Relaxed surfaces of Rb2ZrTe3O12 (R-3m)

Miller indices refer to the conventional cell with roughly a = 7.2 Å, c = 18.2 Å. A slab's termination, or an adsorbate's site, needn't be the most stable one. Unless it was free, the lattice is the bulk crystal's, which may come from another functional.

A (10-11) slab (48 O, 8 Rb, 12 Te and 4 Zr atoms), relaxed in r2SCAN:
72
Lattice="7.3598 0 0 -0.2574 12.5953 0 0 0 27.7403" pbc="T T F"
Te 1.696 11.708 8.022
O 0.195 12.495 8.732
O 1.762 9.989 8.786
Rb 1.387 3.616 8.905
O 3.296 0.018 8.973
O 6.971 5.921 8.979
O 4.986 3.895 9.297
O 4.059 4.97 9.334
Rb 5.366 9.377 9.275
O 0.329 8.206 10.279
O 3.052 8.227 10.395
O 5.154 12.097 10.423
O 6.75 2.056 10.479
O 1.646 5.705 10.719
Te 7.211 6.317 10.721
O 3.984 1.928 10.797
Te 1.676 9.434 10.776
Zr 7.324 0.096 10.881
Zr 3.572 6.195 10.944
Te 3.708 0.05 10.969
O 0.289 10.695 10.966
Te 5.413 3.244 11.135
O 5.478 7.005 11.1
O 3.09 10.738 11.089
O 1.929 0.509 11.333
O 6.819 4.52 11.506
O 4.131 4.417 11.883
O 0.161 6.825 12.654
O 1.65 9.15 12.693
O 4.147 0.012 12.832
O 6.829 0.15 12.857
O 5.689 2.599 12.941
O 3.087 6.763 12.904
Rb 1.686 3.234 13.192
Rb 5.286 9.279 13.163
Te 1.589 7.489 13.745
Te 5.501 0.95 13.949
Rb 5.404 5.206 14.499
Rb 1.548 11.758 14.529
O 4.002 1.674 14.789
O 1.4 5.84 14.752
O 0.261 8.289 14.836
O 2.944 8.425 14.861
O 6.929 1.613 15.039
O 5.183 11.884 15
O 2.957 4.021 15.81
O 0.27 3.919 16.188
O 5.161 7.929 16.36
O 1.611 1.434 16.594
Te 1.676 5.195 16.558
O 3.743 10.295 16.603
Zr 3.517 2.244 16.749
Te 3.382 8.388 16.724
O 6.543 10.338 16.728
Zr 7.127 8.343 16.812
O 3.107 6.51 16.896
Te 5.156 11.6 16.917
Te 7.237 2.123 16.972
O 5.443 2.733 16.973
O 0.339 6.382 17.215
O 4.037 0.211 17.297
O 1.678 8.935 17.27
O 6.76 0.233 17.414
O 3.034 3.47 18.359
O 2.103 4.543 18.395
Rb 1.466 11.655 18.416
O 0.118 2.517 18.714
O 3.795 8.419 18.72
Rb 5.699 4.823 18.788
O 5.068 11.045 18.907
O 6.638 8.54 18.961
Te 5.137 9.326 19.671

A (10-11) slab with OH added as an adsorbate (1 H, 49 O, 8 Rb, 12 Te and 4 Zr atoms, net moment 1 μB), relaxed in r2SCAN with the first 37 atoms held:
74
Lattice="7.3598 0 0 -0.2574 12.5953 0 0 0 27.7403" pbc="T T F"
Te 1.696 11.708 6.772
O 1.762 9.989 7.536
O 0.195 12.495 7.482
O 3.296 0.018 7.723
Rb 1.387 3.616 7.655
O 6.971 5.921 7.729
O 4.986 3.895 8.047
Rb 5.366 9.377 8.025
O 4.059 4.97 8.084
O 0.329 8.206 9.029
O 3.052 8.227 9.145
O 6.75 2.056 9.229
O 5.154 12.097 9.173
O 3.984 1.928 9.547
O 1.646 5.705 9.469
Te 7.211 6.317 9.471
Te 1.676 9.434 9.526
Zr 7.324 0.096 9.631
Te 3.708 0.05 9.719
Zr 3.572 6.195 9.694
O 0.289 10.695 9.716
O 3.09 10.738 9.839
Te 5.413 3.244 9.885
O 5.478 7.005 9.85
O 1.929 0.509 10.083
O 6.819 4.52 10.256
O 4.131 4.417 10.633
O 0.161 6.825 11.404
O 1.65 9.15 11.443
O 4.147 0.012 11.582
O 6.829 0.15 11.607
O 5.689 2.599 11.691
O 3.087 6.763 11.654
Rb 1.686 3.234 11.942
Rb 5.286 9.279 11.913
Te 1.589 7.489 12.495
Te 5.501 0.95 12.699
Rb 5.337 5.199 13.262
Rb 1.553 11.737 13.296
O 1.551 5.837 13.527
O 0.253 8.325 13.544
O 4.049 1.682 13.613
O 2.938 8.393 13.644
O 6.953 1.616 13.748
O 5.224 11.879 13.722
O 0.295 3.92 14.827
O 2.999 4.081 14.944
O 5.106 7.9 15.177
O 1.637 1.468 15.258
O 3.779 10.281 15.335
Te 1.589 5.247 15.393
O 6.591 10.393 15.418
Te 3.338 8.409 15.518
Zr 7.089 8.389 15.512
Te 7.265 2.144 15.633
Zr 3.548 2.178 15.633
Te 5.193 11.603 15.635
O 5.489 2.748 15.734
O 0.149 6.437 15.715
O 2.983 6.556 15.842
O 4.047 0.141 15.976
O 1.636 8.984 16.027
O 6.772 0.291 16.156
O 1.554 4.803 17.238
Rb 1.493 11.733 17.227
H 1.097 3.882 17.343
Rb 5.485 5.128 17.298
O 0.295 2.62 17.357
O 3.754 8.51 17.515
O 5.141 11.08 17.622
O 3.545 3.067 17.673
O 6.611 8.545 17.675
O 3.192 1.799 17.771
Te 5.155 9.375 18.42

A (10-11) slab with OH added as an adsorbate (1 H, 49 O, 8 Rb, 12 Te and 4 Zr atoms, net moment 1 μB), relaxed in r2SCAN with the first 37 atoms held:
74
Lattice="7.3598 0 0 -0.2574 12.5953 0 0 0 27.7403" pbc="T T F"
Te 1.696 11.708 6.772
O 1.762 9.989 7.536
O 0.195 12.495 7.482
O 3.296 0.018 7.723
Rb 1.387 3.616 7.655
O 6.971 5.921 7.729
O 4.986 3.895 8.047
Rb 5.366 9.377 8.025
O 4.059 4.97 8.084
O 0.329 8.206 9.029
O 3.052 8.227 9.145
O 6.75 2.056 9.229
O 5.154 12.097 9.173
O 3.984 1.928 9.547
O 1.646 5.705 9.469
Te 7.211 6.317 9.471
Te 1.676 9.434 9.526
Zr 7.324 0.096 9.631
Te 3.708 0.05 9.719
Zr 3.572 6.195 9.694
O 0.289 10.695 9.716
O 3.09 10.738 9.839
Te 5.413 3.244 9.885
O 5.478 7.005 9.85
O 1.929 0.509 10.083
O 6.819 4.52 10.256
O 4.131 4.417 10.633
O 0.161 6.825 11.404
O 1.65 9.15 11.443
O 4.147 0.012 11.582
O 6.829 0.15 11.607
O 5.689 2.599 11.691
O 3.087 6.763 11.654
Rb 1.686 3.234 11.942
Rb 5.286 9.279 11.913
Te 1.589 7.489 12.495
Te 5.501 0.95 12.699
Rb 5.372 5.302 13.226
Rb 1.528 11.54 13.363
O 3.968 1.693 13.505
O 1.378 5.798 13.462
O 0.246 8.268 13.572
O 2.941 8.325 13.64
O 6.86 1.677 13.835
O 5.208 11.922 13.759
O 2.9 3.999 14.646
O 0.198 3.941 14.957
O 5.16 7.86 15.028
O 3.765 10.269 15.169
Te 1.61 5.221 15.257
Zr 3.453 2.138 15.399
O 1.518 1.506 15.461
Te 3.412 8.371 15.532
O 6.542 10.374 15.491
Zr 7.096 8.374 15.582
O 3.062 6.439 15.705
Te 5.099 11.573 15.686
Te 7.115 2.159 15.782
O 5.312 2.782 15.79
O 3.944 0.195 15.943
O 0.314 6.373 15.976
O 1.666 8.923 15.958
O 6.651 0.286 16.235
O 2.914 3.462 17.276
O 2.091 4.466 17.264
Rb 1.438 11.497 17.321
O 3.863 8.468 17.383
O 0.031 2.689 17.489
Rb 5.608 5.106 17.461
O 6.583 8.447 17.633
O 4.846 11.051 17.567
Te 5.289 9.431 18.52
O 6.839 10.513 19.275
H 6.48 11.348 19.598
